Relaxed surfaces of Zr5Si4 (P41212)

Miller indices refer to the conventional cell with roughly a = 7.1 Å, c = 13.1 Å. A slab's termination, or an adsorbate's site, needn't be the most stable one. Unless it was free, the lattice is the bulk crystal's, which may come from another functional.

A (110) slab (32 Si and 40 Zr atoms), relaxed in RPBE:
72
Lattice="10.1685 0 0 0 13.1442 0 0 0 25.1685" pbc="T T F"
Zr 8.454 10.051 7.682
Si 6.932 5.431 8.051
Si 3.295 7.683 8.051
Zr 9.536 4.867 8.302
Zr 4.344 5.08 8.271
Zr 5.846 8.019 8.301
Zr 0.717 8.252 8.291
Si 8.39 7.409 8.749
Si 1.835 5.814 8.826
Si 3.88 2.48 9.108
Si 6.296 10.655 9.104
Si 0.444 10.92 9.063
Zr 5.083 0.012 9.193
Si 9.665 2.236 9.154
Zr 6.821 2.869 9.445
Zr 3.344 10.242 9.422
Zr 1.765 0.556 9.543
Zr 8.401 12.62 9.547
Zr 1.732 3.683 10.704
Si 8.917 4.08 10.814
Si 4.725 4.268 10.805
Zr 10.159 6.564 10.788
Si 5.456 8.866 10.821
Si 1.266 9.035 10.813
Zr 8.423 9.438 10.766
Zr 6.849 6.139 10.875
Zr 3.357 7.002 10.9
Si 6.795 0.806 11.312
Si 3.344 12.334 11.296
Zr 9.377 1.572 11.823
Zr 4.317 1.705 11.768
Zr 5.836 11.435 11.775
Zr 0.774 11.531 11.812
Si 1.762 0.979 12.314
Si 8.394 12.112 12.321
Zr 6.835 3.278 12.588
Zr 3.334 9.85 12.581
Si 1.775 5.54 12.847
Si 8.406 7.551 12.855
Zr 0.791 8.144 13.346
Zr 4.332 4.863 13.394
Zr 9.394 4.959 13.357
Zr 5.852 8.278 13.401
Si 6.824 5.762 13.872
Si 3.373 7.378 13.857
Zr 6.811 0.43 14.269
Si 4.713 2.294 14.348
Zr 3.32 12.711 14.293
Si 8.902 2.463 14.356
Zr 1.745 2.866 14.403
Si 1.252 10.652 14.355
Si 5.443 10.84 14.363
Zr 0.01 13.137 14.38
Zr 8.437 10.255 14.464
Zr 1.768 6.048 15.621
Zr 8.403 7.128 15.626
Zr 6.825 3.67 15.746
Zr 3.348 9.441 15.724
Zr 5.085 6.584 15.976
Si 0.503 8.808 16.015
Si 3.872 4.083 16.065
Si 9.725 4.348 16.106
Si 6.289 9.052 16.061
Si 8.334 12.386 16.343
Si 1.779 0.837 16.42
Zr 4.323 1.447 16.868
Zr 9.451 1.68 16.878
Zr 0.633 11.439 16.867
Zr 5.824 11.653 16.897
Si 6.874 1.111 17.117
Si 3.236 12.003 17.118
Zr 1.715 3.479 17.487

A (110) slab with N added as an adsorbate (1 N, 32 Si and 40 Zr atoms), relaxed in RPBE with the first 45 atoms held:
73
Lattice="10.1685 0 0 0 13.1442 0 0 0 25.1685" pbc="T T F"
Zr 8.454 10.051 6.432
Si 6.932 5.431 6.801
Si 3.295 7.683 6.801
Zr 4.344 5.08 7.021
Zr 0.717 8.252 7.041
Zr 9.536 4.867 7.052
Zr 5.846 8.019 7.051
Si 8.39 7.409 7.499
Si 1.835 5.814 7.576
Si 0.444 10.92 7.813
Zr 5.083 0.012 7.943
Si 9.665 2.236 7.904
Si 3.88 2.48 7.858
Si 6.296 10.655 7.854
Zr 6.821 2.869 8.195
Zr 3.344 10.242 8.172
Zr 1.765 0.556 8.293
Zr 8.401 12.62 8.297
Zr 1.732 3.683 9.454
Zr 10.159 6.564 9.538
Zr 8.423 9.438 9.516
Si 8.917 4.08 9.564
Si 4.725 4.268 9.555
Zr 6.849 6.139 9.625
Zr 3.357 7.002 9.65
Si 5.456 8.866 9.571
Si 1.266 9.035 9.563
Si 3.344 12.334 10.046
Si 6.795 0.806 10.062
Zr 4.317 1.705 10.518
Zr 5.836 11.435 10.525
Zr 9.377 1.572 10.573
Zr 0.774 11.531 10.562
Si 1.762 0.979 11.064
Si 8.394 12.112 11.071
Zr 6.835 3.278 11.338
Zr 3.334 9.85 11.331
Si 1.775 5.54 11.597
Si 8.406 7.551 11.605
Zr 4.332 4.863 12.144
Zr 9.394 4.959 12.107
Zr 0.791 8.144 12.096
Zr 5.852 8.278 12.151
Si 6.824 5.762 12.622
Si 3.373 7.378 12.607
Zr 6.821 0.438 13.042
Zr 3.317 12.701 13.04
Si 4.725 2.298 13.108
Si 8.919 2.459 13.112
Zr 1.763 2.847 13.141
Si 1.239 10.649 13.1
Si 5.443 10.851 13.116
Zr 0.01 13.127 13.127
Zr 8.426 10.272 13.22
Zr 1.725 6.063 14.372
Zr 8.322 6.985 14.504
Zr 3.314 9.475 14.482
Zr 6.902 3.8 14.646
Si 3.82 4.079 14.782
Si 9.87 4.235 14.776
Zr 5.152 6.553 14.839
Si 0.476 8.805 14.776
Si 6.233 9.124 14.777
Si 8.342 12.371 15.096
Si 1.799 0.827 15.171
N 6.914 5.75 15.484
Zr 4.338 1.47 15.629
Zr 9.477 1.65 15.635
Zr 0.646 11.435 15.618
Zr 5.831 11.675 15.664
Si 6.893 1.108 15.906
Si 3.246 12.016 15.871
Zr 1.748 3.461 16.275

A (110) slab with N added as an adsorbate (1 N, 32 Si and 40 Zr atoms), relaxed in RPBE with the first 45 atoms held:
73
Lattice="10.1685 0 0 0 13.1442 0 0 0 25.1685" pbc="T T F"
Zr 8.454 10.051 6.432
Si 6.932 5.431 6.801
Si 3.295 7.683 6.801
Zr 4.344 5.08 7.021
Zr 0.717 8.252 7.041
Zr 9.536 4.867 7.052
Zr 5.846 8.019 7.051
Si 8.39 7.409 7.499
Si 1.835 5.814 7.576
Si 0.444 10.92 7.813
Zr 5.083 0.012 7.943
Si 9.665 2.236 7.904
Si 3.88 2.48 7.858
Si 6.296 10.655 7.854
Zr 6.821 2.869 8.195
Zr 3.344 10.242 8.172
Zr 1.765 0.556 8.293
Zr 8.401 12.62 8.297
Zr 1.732 3.683 9.454
Zr 10.159 6.564 9.538
Zr 8.423 9.438 9.516
Si 8.917 4.08 9.564
Si 4.725 4.268 9.555
Zr 6.849 6.139 9.625
Zr 3.357 7.002 9.65
Si 5.456 8.866 9.571
Si 1.266 9.035 9.563
Si 3.344 12.334 10.046
Si 6.795 0.806 10.062
Zr 4.317 1.705 10.518
Zr 5.836 11.435 10.525
Zr 9.377 1.572 10.573
Zr 0.774 11.531 10.562
Si 1.762 0.979 11.064
Si 8.394 12.112 11.071
Zr 6.835 3.278 11.338
Zr 3.334 9.85 11.331
Si 1.775 5.54 11.597
Si 8.406 7.551 11.605
Zr 4.332 4.863 12.144
Zr 9.394 4.959 12.107
Zr 0.791 8.144 12.096
Zr 5.852 8.278 12.151
Si 6.824 5.762 12.622
Si 3.373 7.378 12.607
Zr 6.837 0.423 13.033
Zr 3.322 12.712 13.041
Zr 0.016 -0.001 13.136
Si 4.739 2.243 13.068
Si 8.918 2.458 13.103
Si 1.244 10.662 13.097
Si 5.439 10.836 13.114
Zr 1.784 2.871 13.158
Zr 8.424 10.255 13.232
Zr 1.747 6.115 14.385
Zr 8.402 7.129 14.389
Zr 6.848 3.641 14.493
Zr 3.329 9.457 14.456
Si 4.022 3.986 14.735
Si 0.474 8.82 14.758
Si 6.252 9.007 14.832
Si 9.794 4.373 14.907
Zr 4.871 6.535 14.853
Si 8.347 12.392 15.121
Si 1.786 0.837 15.189
Zr 4.347 1.429 15.623
Zr 9.464 1.705 15.61
Zr 0.641 11.436 15.617
Zr 5.831 11.623 15.647
N 3.206 5.361 15.84
Si 6.901 1.096 15.905
Si 3.244 11.991 15.864
Zr 1.961 3.692 16.268

A (110) slab with Si4Zr3 beyond the crystal's formula (48 Si and 58 Zr atoms), relaxed in r2SCAN:
106
Lattice="10.0981 0 0 0 13.0627 0 0 0 29.5711" pbc="T T F"
Si 6.874 5.371 7.746
Si 3.224 7.692 7.746
Zr 9.47 4.79 7.996
Zr 4.294 5.077 7.963
Zr 5.804 7.986 7.963
Zr 0.628 8.272 7.996
Si 1.8 5.846 8.482
Si 8.298 7.217 8.482
Si 3.876 2.477 8.824
Si 6.223 10.586 8.824
Zr 5.049 0 8.91
Si 9.584 2.174 8.853
Si 0.515 10.889 8.853
Zr 6.786 2.832 9.146
Zr 3.313 10.231 9.146
Zr 1.769 0.552 9.246
Zr 8.329 12.511 9.246
Zr 1.747 3.714 10.391
Zr 8.351 9.348 10.391
Si 8.866 4.044 10.485
Si 4.698 4.216 10.467
Zr 0 6.531 10.464
Si 5.4 8.847 10.467
Si 1.232 9.018 10.485
Zr 6.79 6.054 10.552
Zr 3.309 7.008 10.552
Si 6.774 0.784 11.017
Si 3.325 12.278 11.017
Zr 9.341 1.595 11.521
Zr 4.305 1.703 11.48
Zr 5.793 11.36 11.48
Zr 0.758 11.468 11.521
Si 1.777 0.964 11.998
Si 8.321 12.099 11.998
Zr 6.808 3.264 12.268
Zr 3.29 9.799 12.268
Si 1.774 5.567 12.539
Si 8.325 7.496 12.539
Zr 4.316 4.878 13.001
Zr 9.356 4.927 12.985
Zr 0.742 8.136 12.985
Zr 5.782 8.185 13.001
Si 6.826 5.722 13.515
Si 3.272 7.34 13.515
Zr 0 0 14.037
Zr 6.801 0.451 14.024
Si 4.739 2.312 14.032
Si 8.837 2.457 14.036
Zr 1.767 2.805 14.048
Zr 8.332 10.258 14.048
Si 1.261 10.606 14.036
Si 5.359 10.75 14.032
Zr 3.297 12.612 14.024
Zr 6.816 3.726 15.523
Si 3.788 4.074 15.535
Si 9.788 4.219 15.539
Zr 1.752 6.08 15.547
Zr 5.049 6.531 15.534
Zr 8.346 6.982 15.547
Si 0.31 8.844 15.539
Si 6.31 8.989 15.535
Zr 3.282 9.337 15.523
Si 1.777 0.809 16.056
Si 8.321 12.254 16.056
Zr 4.307 1.604 16.586
Zr 9.365 1.653 16.57
Zr 0.733 11.409 16.57
Zr 5.792 11.458 16.586
Si 6.823 0.964 17.032
Si 3.275 12.098 17.032
Zr 1.759 3.268 17.303
Zr 8.339 9.795 17.303
Si 6.826 5.568 17.573
Si 3.272 7.495 17.573
Zr 9.354 4.829 18.091
Zr 4.291 4.937 18.05
Zr 5.807 8.126 18.05
Zr 0.744 8.234 18.091
Si 1.724 5.747 18.554
Si 8.374 7.316 18.554
Zr 1.741 0.477 19.019
Zr 8.358 12.586 19.019
Zr 5.049 0 19.107
Si 9.747 2.315 19.104
Si 3.817 2.487 19.087
Si 6.281 10.576 19.087
Si 0.351 10.748 19.104
Zr 6.796 2.817 19.18
Zr 3.302 10.246 19.18
Zr 6.818 5.979 20.325
Zr 3.28 7.083 20.325
Zr 1.736 3.7 20.425
Zr 8.362 9.363 20.425
Si 8.925 4.054 20.747
Si 4.535 4.357 20.718
Zr 0 6.531 20.661
Si 5.564 8.706 20.718
Si 1.173 9.008 20.747
Si 6.849 0.685 21.089
Si 3.249 12.378 21.089
Zr 9.343 1.455 21.608
Zr 4.421 1.741 21.575
Zr 5.677 11.322 21.575
Zr 0.755 11.608 21.608
Si 1.825 1.16 21.825
Si 8.273 11.902 21.825

A (110) slab with Zr4 beyond the crystal's formula (32 Si and 44 Zr atoms), relaxed in r2SCAN:
76
Lattice="10.0981 0 0 0 13.0627 0 0 0 26.6067" pbc="T T F"
Zr 6.728 2.844 7.954
Zr 3.371 10.219 7.954
Si 8.858 4.129 8.901
Si 4.62 4.3 8.871
Si 5.478 8.763 8.871
Si 1.24 8.934 8.901
Zr 0 6.531 9.05
Zr 6.765 6.079 9.325
Zr 3.333 6.984 9.325
Zr 1.748 3.794 9.364
Zr 8.35 9.269 9.364
Si 6.844 0.741 9.533
Si 3.254 12.322 9.533
Zr 4.374 1.707 9.926
Zr 5.724 11.356 9.926
Zr 9.309 1.691 10.024
Zr 0.789 11.372 10.024
Si 1.771 1.038 10.373
Si 8.327 12.025 10.373
Zr 6.794 3.276 10.82
Zr 3.304 9.786 10.82
Si 1.73 5.66 11.201
Si 8.368 7.403 11.201
Zr 4.302 4.897 11.539
Zr 9.346 4.891 11.539
Zr 0.752 8.172 11.539
Zr 5.796 8.166 11.539
Si 6.802 5.703 12.122
Si 3.296 7.359 12.122
Zr 0 0 12.461
Zr 6.8 0.412 12.484
Si 4.72 2.287 12.499
Si 8.823 2.426 12.539
Si 1.275 10.636 12.539
Si 5.378 10.776 12.499
Zr 3.298 12.65 12.484
Zr 1.751 2.855 12.555
Zr 8.347 10.208 12.555
Zr 6.8 3.676 14.051
Si 3.774 4.105 14.067
Si 9.769 4.244 14.108
Zr 1.751 6.119 14.123
Zr 5.049 6.531 14.146
Zr 8.347 6.944 14.123
Si 0.329 8.818 14.108
Si 6.324 8.958 14.067
Zr 3.298 9.387 14.051
Si 1.753 0.828 14.485
Si 8.346 12.235 14.485
Zr 4.297 1.641 15.068
Zr 9.351 1.635 15.068
Zr 0.747 11.428 15.068
Zr 5.801 11.422 15.068
Si 6.779 0.871 15.406
Si 3.319 12.191 15.406
Zr 1.745 3.255 15.787
Zr 8.353 9.808 15.787
Si 6.82 5.493 16.234
Si 3.278 7.569 16.234
Zr 4.26 4.841 16.583
Zr 5.838 8.222 16.583
Zr 9.423 4.825 16.68
Zr 0.675 8.238 16.68
Si 1.795 5.791 17.074
Si 8.303 7.272 17.074
Zr 6.797 2.737 17.243
Zr 3.301 10.326 17.243
Zr 1.716 0.452 17.282
Zr 8.382 12.61 17.282
Zr 5.049 0 17.557
Si 9.669 2.232 17.736
Si 3.809 2.403 17.706
Si 6.29 10.66 17.706
Si 0.429 10.831 17.736
Zr 1.679 3.687 18.652
Zr 8.42 9.375 18.652

A (110) slab (40 Si and 50 Zr atoms), relaxed in r2SCAN:
90
Lattice="10.0981 0 0 0 13.0627 0 0 0 26.6067" pbc="T T F"
Si 9.507 2.048 7.429
Si 0.591 11.015 7.429
Zr 5.049 0 7.469
Si 3.816 2.432 7.454
Si 6.282 10.63 7.454
Zr 1.746 0.595 7.814
Zr 6.73 2.611 7.754
Zr 3.368 10.452 7.754
Zr 8.352 12.468 7.814
Si 8.848 4.066 8.798
Si 4.635 4.3 8.792
Si 5.463 8.763 8.792
Si 1.25 8.997 8.798
Zr 0 6.531 8.901
Zr 1.701 3.594 9.138
Zr 8.397 9.468 9.138
Zr 6.806 6.027 9.221
Zr 3.292 7.035 9.221
Si 6.755 0.732 9.632
Si 3.344 12.331 9.632
Zr 9.336 1.621 10.089
Zr 4.286 1.741 10.068
Zr 5.812 11.322 10.068
Zr 0.763 11.442 10.089
Si 1.761 0.97 10.559
Si 8.337 12.093 10.559
Zr 6.798 3.264 10.77
Zr 3.3 9.798 10.77
Si 1.727 5.618 11.014
Si 8.372 7.445 11.014
Zr 9.335 4.867 11.419
Zr 0.763 8.196 11.419
Zr 4.292 4.864 11.463
Zr 5.806 8.199 11.463
Si 6.811 5.716 12.016
Si 3.287 7.347 12.016
Zr 0 0 12.592
Zr 6.795 0.444 12.602
Si 4.724 2.31 12.594
Si 8.804 2.442 12.579
Zr 1.74 2.818 12.574
Zr 8.358 10.244 12.574
Si 1.294 10.621 12.579
Si 5.374 10.753 12.594
Zr 3.304 12.619 12.602
Zr 6.789 3.713 14.033
Si 3.755 4.089 14.028
Si 9.773 4.222 14.013
Zr 1.746 6.088 14.005
Zr 5.049 6.531 14.014
Zr 8.353 6.975 14.005
Si 0.325 8.841 14.013
Si 6.343 8.973 14.028
Zr 3.309 9.35 14.033
Si 1.762 0.815 14.591
Si 8.337 12.247 14.591
Zr 9.341 1.667 15.144
Zr 0.757 11.396 15.144
Zr 4.286 1.664 15.187
Zr 5.812 11.398 15.187
Si 6.776 0.913 15.593
Si 3.322 12.15 15.593
Zr 1.749 3.267 15.837
Zr 8.349 9.796 15.837
Si 6.81 5.562 16.048
Si 3.288 7.501 16.048
Zr 9.336 4.79 16.539
Zr 4.286 4.91 16.518
Zr 5.812 8.152 16.518
Zr 0.763 8.273 16.539
Si 1.706 5.799 16.975
Si 8.393 7.263 16.975
Zr 1.757 0.504 17.386
Zr 8.341 12.559 17.386
Zr 6.75 2.937 17.469
Zr 3.348 10.126 17.469
Zr 5.049 0 17.706
Si 9.684 2.231 17.815
Si 3.799 2.465 17.808
Si 6.299 10.597 17.808
Si 0.414 10.832 17.815
Zr 6.795 5.936 18.793
Zr 3.303 7.126 18.793
Zr 1.681 3.921 18.853
Zr 8.417 9.142 18.853
Zr 0 6.531 19.138
Si 8.865 4.099 19.153
Si 4.458 4.484 19.177
Si 5.64 8.579 19.177
Si 1.233 8.964 19.153

A (110) slab with Zr2 beyond the crystal's formula (64 Si and 82 Zr atoms), relaxed in r2SCAN:
146
Lattice="13.0627 0 0 0 20.1963 0 0 0 25.0981" pbc="T T F"
Zr 9.992 1.707 7.682
Zr 3.08 8.375 7.677
Zr 10.001 11.806 7.675
Si 5.415 3.181 8.031
Si 7.613 6.83 8.05
Si 5.408 13.398 8.075
Si 7.652 16.929 8.067
Zr 4.835 0.613 8.296
Zr 7.978 4.294 8.287
Zr 5.068 5.745 8.289
Zr 8.153 9.394 8.293
Zr 4.908 10.819 8.293
Zr 7.982 14.398 8.273
Zr 5.046 15.941 8.25
Zr 8.205 19.486 8.278
Si 7.357 1.766 8.736
Si 5.648 8.301 8.739
Si 7.405 11.888 8.776
Si 5.797 18.385 8.841
Si 10.58 3.843 9.107
Si 2.469 6.248 9.096
Si 10.803 9.67 9.07
Si 2.26 10.518 9.071
Si 10.588 13.949 9.087
Si 2.47 16.336 9.104
Si 10.846 19.762 9.058
Si 2.233 0.496 9.153
Zr 13.056 5.055 9.18
Zr 0.014 15.141 9.164
Zr 2.859 3.316 9.424
Zr 10.176 6.778 9.412
Zr 2.86 13.412 9.413
Zr 10.197 16.887 9.405
Zr 12.537 1.758 9.535
Zr 0.525 8.352 9.523
Zr 12.538 11.84 9.516
Zr 0.555 18.441 9.517
Zr 9.382 1.729 10.745
Zr 3.657 18.48 10.691
Zr 6.532 0.013 10.772
Si 4.054 1.237 10.792
Si 8.802 4.687 10.798
Si 4.254 5.404 10.808
Zr 3.668 8.365 10.762
Si 8.979 8.855 10.796
Zr 6.526 10.097 10.773
Si 4.074 11.337 10.794
Zr 9.399 11.829 10.763
Si 8.82 14.781 10.791
Si 4.24 15.506 10.769
Si 8.993 18.95 10.785
Zr 6.1 3.285 10.857
Zr 6.938 6.794 10.865
Zr 6.111 13.405 10.86
Zr 6.974 16.871 10.88
Si 0.794 3.342 11.287
Si 12.257 6.756 11.276
Si 0.8 13.442 11.275
Si 12.272 16.88 11.271
Zr 1.694 5.799 11.742
Zr 11.376 14.408 11.725
Zr 1.698 15.905 11.733
Zr 1.566 0.785 11.795
Zr 11.353 4.294 11.756
Zr 11.482 9.313 11.763
Zr 1.576 10.882 11.762
Zr 11.464 19.428 11.783
Si 12.045 1.762 12.286
Si 0.997 8.343 12.269
Si 12.058 11.856 12.26
Si 0.977 18.443 12.267
Zr 3.26 13.402 12.547
Zr 9.794 16.887 12.542
Zr 3.263 3.309 12.556
Zr 9.791 6.794 12.552
Si 7.509 1.753 12.831
Si 5.526 8.341 12.838
Si 7.529 11.853 12.829
Si 5.513 18.434 12.812
Zr 4.933 0.769 13.315
Zr 8.107 9.314 13.336
Zr 4.951 10.883 13.335
Zr 4.822 15.902 13.342
Zr 8.097 19.411 13.303
Zr 8.23 4.291 13.366
Zr 4.845 5.788 13.373
Zr 8.226 14.397 13.356
Si 5.741 3.316 13.827
Si 7.332 6.755 13.823
Si 5.725 13.44 13.822
Si 7.326 16.854 13.811
Zr 0.442 3.325 14.218
Zr 12.643 6.791 14.238
Zr 0.407 13.402 14.234
Zr 12.631 16.911 14.241
Si 2.462 1.246 14.313
Si 10.771 4.691 14.329
Si 2.289 5.415 14.307
Zr 2.867 8.367 14.335
Si 10.606 8.859 14.304
Zr 13.057 10.099 14.326
Si 2.448 11.341 14.302
Zr 10.199 11.831 14.336
Si 10.785 14.792 14.29
Si 2.271 15.509 14.3
Si 10.585 18.959 14.307
Zr 0.001 20.183 14.326
Zr 10.189 1.716 14.408
Zr 2.851 18.467 14.353
Zr 7.087 1.755 15.581
Zr 6.007 8.356 15.582
Zr 7.057 11.844 15.575
Zr 6.005 18.438 15.563
Zr 3.665 3.309 15.693
Zr 9.391 6.784 15.685
Zr 3.645 13.418 15.686
Zr 9.391 16.88 15.674
Zr 6.546 5.055 15.934
Zr 6.525 15.141 15.918
Si 8.764 19.7 15.945
Si 4.315 0.434 16.04
Si 9.002 3.86 15.994
Si 4.056 6.247 16.011
Si 8.791 9.678 16.028
Si 4.271 10.527 16.028
Si 9.001 13.949 16.002
Si 4.049 16.353 15.991
Si 12.328 1.812 16.257
Si 0.874 8.308 16.322
Si 12.18 11.896 16.359
Si 0.826 18.431 16.362
Zr 1.674 0.71 16.821
Zr 11.578 4.256 16.848
Zr 1.451 5.798 16.825
Zr 11.439 9.378 16.805
Zr 1.621 10.802 16.805
Zr 11.6 14.452 16.809
Zr 1.446 15.903 16.811
Zr 11.366 19.583 16.802
Si 1.121 3.267 17.031
Si 11.939 6.798 17.023
Si 1.082 13.366 17.049
Si 11.947 17.015 17.067
Zr 3.469 8.39 17.423
Zr 9.612 11.821 17.421
Zr 3.461 18.489 17.417

A (110) slab with Zr6 beyond the crystal's formula (64 Si and 86 Zr atoms), relaxed in r2SCAN:
150
Lattice="13.0627 0 0 0 20.1963 0 0 0 26.6067" pbc="T T F"
Zr 2.848 13.469 7.949
Zr 2.858 3.357 7.963
Zr 10.217 6.722 7.953
Si 4.14 1.232 8.93
Si 8.764 4.612 8.873
Si 4.299 5.476 8.875
Si 8.93 8.856 8.899
Si 4.127 11.336 8.9
Si 8.682 14.602 8.903
Si 4.31 15.577 8.874
Si 8.937 19.016 8.914
Zr 6.545 -0.001 9.036
Zr 6.519 10.079 9.045
Zr 6.079 3.333 9.333
Zr 6.983 6.76 9.326
Zr 6.063 13.427 9.322
Zr 6.953 16.884 9.284
Zr 3.801 18.441 9.343
Zr 9.276 1.735 9.382
Zr 3.793 8.34 9.366
Zr 9.26 11.845 9.362
Si 0.753 3.249 9.536
Si 12.324 6.84 9.532
Si 0.731 13.356 9.523
Si 12.338 16.9 9.699
Zr 11.364 4.372 9.922
Zr 1.708 5.721 9.931
Zr 11.307 14.43 9.885
Zr 1.702 15.818 9.922
Zr 1.7 0.783 10.043
Zr 11.374 9.305 10.016
Zr 1.689 10.891 10.022
Zr 11.379 19.423 10.015
Si 12.041 1.774 10.394
Si 1.037 8.328 10.374
Si 12.032 11.866 10.384
Si 1.02 18.414 10.387
Zr 9.786 16.92 10.67
Zr 3.28 3.296 10.832
Zr 9.787 6.794 10.818
Zr 3.271 13.4 10.82
Si 7.405 1.728 11.214
Si 5.66 8.366 11.201
Si 7.398 11.83 11.204
Si 5.659 18.458 11.188
Zr 8.165 4.302 11.542
Zr 4.899 5.791 11.545
Zr 8.172 9.347 11.536
Zr 4.888 10.846 11.54
Zr 8.162 14.417 11.54
Zr 4.906 15.886 11.546
Zr 8.175 19.439 11.55
Zr 4.904 0.738 11.562
Si 5.706 3.29 12.132
Si 7.36 6.802 12.122
Si 5.702 13.39 12.12
Si 7.389 16.902 12.091
Zr 0.419 3.293 12.489
Si 10.775 4.722 12.496
Si 2.289 5.377 12.504
Zr 12.653 6.799 12.484
Si 10.638 8.826 12.534
Zr 0.002 10.1 12.46
Si 2.427 11.375 12.54
Zr 10.208 11.858 12.549
Zr 0.414 13.404 12.474
Si 10.756 14.853 12.469
Si 2.285 15.489 12.497
Zr 12.664 16.899 12.529
Zr 2.85 18.436 12.538
Si 10.637 18.884 12.519
Zr 0.001 20.191 12.472
Si 2.433 1.264 12.553
Zr 10.205 1.749 12.562
Zr 2.854 8.343 12.559
Zr 9.386 6.804 14.048
Zr 3.674 13.399 14.045
Si 4.225 0.294 14.138
Zr 6.946 1.743 14.133
Zr 3.677 3.289 14.057
Si 8.959 3.773 14.067
Zr 6.533 5.048 14.146
Si 4.106 6.321 14.073
Zr 6.121 8.349 14.122
Si 8.82 9.77 14.103
Si 4.244 10.425 14.111
Zr 6.951 11.854 14.118
Si 8.965 13.883 14.054
Zr 6.532 15.152 14.135
Si 4.105 16.459 14.088
Zr 9.382 16.908 14.069
Zr 6.133 18.445 14.078
Si 8.817 19.855 14.11
Si 12.233 1.757 14.486
Si 0.828 8.346 14.485
Si 12.237 11.858 14.475
Si 0.857 18.441 14.516
Zr 11.435 14.409 15.044
Zr 1.63 0.73 15.067
Zr 11.419 4.301 15.066
Zr 1.641 5.8 15.071
Zr 11.431 9.356 15.062
Zr 1.634 10.845 15.065
Zr 1.643 15.904 15.057
Zr 11.438 19.458 15.06
Si 0.867 3.317 15.402
Si 12.191 6.782 15.406
Si 0.873 13.419 15.393
Si 12.19 16.885 15.419
Zr 9.802 1.747 15.787
Zr 3.255 8.354 15.789
Zr 9.811 11.851 15.775
Zr 3.255 18.423 15.937
Si 5.501 3.281 16.223
Si 7.568 6.819 16.233
Si 5.509 13.374 16.212
Si 7.552 16.929 16.22
Zr 8.22 4.256 16.585
Zr 4.842 5.842 16.591
Zr 8.231 14.364 16.564
Zr 4.848 15.921 16.592
Zr 4.776 0.717 16.721
Zr 8.239 9.426 16.676
Zr 4.833 10.775 16.685
Zr 8.233 19.525 16.685
Si 5.806 18.444 16.908
Si 7.263 1.792 17.084
Si 5.792 8.307 17.075
Si 7.284 11.898 17.071
Zr 2.728 3.302 17.245
Zr 10.324 6.807 17.241
Zr 2.745 13.412 17.225
Zr 12.594 1.72 17.284
Zr 0.451 8.387 17.281
Zr 12.61 11.814 17.274
Zr 10.332 16.903 17.263
Zr 0.421 18.459 17.322
Zr 13.051 5.068 17.561
Zr 0.013 15.148 17.57
Si 2.151 0.545 17.704
Si 10.658 3.811 17.707
Si 2.399 6.291 17.708
Si 10.83 9.671 17.731
Si 2.233 10.535 17.733
Si 10.672 13.916 17.677
Si 2.406 16.328 17.693
Si 10.841 19.767 17.733
Zr 9.389 11.79 18.644
Zr 9.379 1.679 18.657
Zr 3.685 8.425 18.653

A (110) slab with Zr2 beyond the crystal's formula (32 Si and 42 Zr atoms), relaxed in r2SCAN:
74
Lattice="10.0981 0 0 0 13.0627 0 0 0 26.6067" pbc="T T F"
Zr 6.74 2.86 7.959
Si 8.87 4.137 8.928
Si 4.623 4.311 8.877
Si 5.61 8.684 8.91
Si 1.174 8.934 8.911
Zr 0.021 6.531 9.033
Zr 1.766 3.799 9.346
Zr 6.773 6.065 9.329
Zr 3.318 6.952 9.285
Zr 8.37 9.264 9.376
Si 6.845 0.744 9.527
Si 3.297 12.34 9.698
Zr 4.38 1.706 9.926
Zr 5.765 11.318 9.883
Zr 9.312 1.697 10.038
Zr 0.777 11.379 10.008
Si 1.781 1.02 10.389
Si 8.326 12.044 10.402
Zr 3.278 9.786 10.668
Zr 6.805 3.274 10.831
Si 1.742 5.661 11.186
Si 8.368 7.401 11.22
Zr 0.755 8.175 11.548
Zr 5.78 8.16 11.545
Zr 4.315 4.907 11.552
Zr 9.365 4.901 11.563
Si 6.814 5.705 12.128
Si 3.294 7.388 12.09
Zr 0.003 0.003 12.47
Zr 6.798 0.42 12.477
Si 4.71 2.287 12.501
Zr 1.766 2.849 12.54
Si 1.311 10.639 12.514
Si 5.34 10.756 12.467
Zr 3.3 12.666 12.527
Si 8.833 2.434 12.551
Zr 8.34 10.206 12.557
Zr 6.807 3.675 14.05
Si 3.738 4.108 14.093
Si 9.807 4.224 14.14
Zr 1.749 6.135 14.08
Zr 5.046 6.534 14.136
Zr 8.349 6.951 14.129
Si 0.339 8.818 14.106
Si 6.314 8.965 14.055
Zr 3.284 9.38 14.067
Si 1.755 0.857 14.517
Si 8.333 12.236 14.478
Zr 5.782 11.432 15.043
Zr 4.294 1.643 15.059
Zr 9.367 1.629 15.062
Zr 0.734 11.439 15.055
Si 6.78 0.87 15.387
Si 3.307 12.192 15.421
Zr 8.342 9.805 15.775
Zr 1.771 3.255 15.938
Si 6.821 5.513 16.205
Si 3.268 7.552 16.218
Zr 4.272 4.848 16.599
Zr 5.836 8.229 16.569
Zr 9.382 4.786 16.724
Zr 0.669 8.237 16.681
Si 1.752 5.809 16.909
Si 8.302 7.275 17.08
Zr 6.777 2.733 17.231
Zr 1.731 0.421 17.322
Zr 3.283 10.33 17.261
Zr 8.374 12.596 17.278
Zr 5.029 -0.001 17.573
Si 9.538 2.153 17.697
Si 3.875 2.402 17.696
Si 6.278 10.668 17.679
Si 0.426 10.843 17.73
Zr 8.407 9.392 18.648
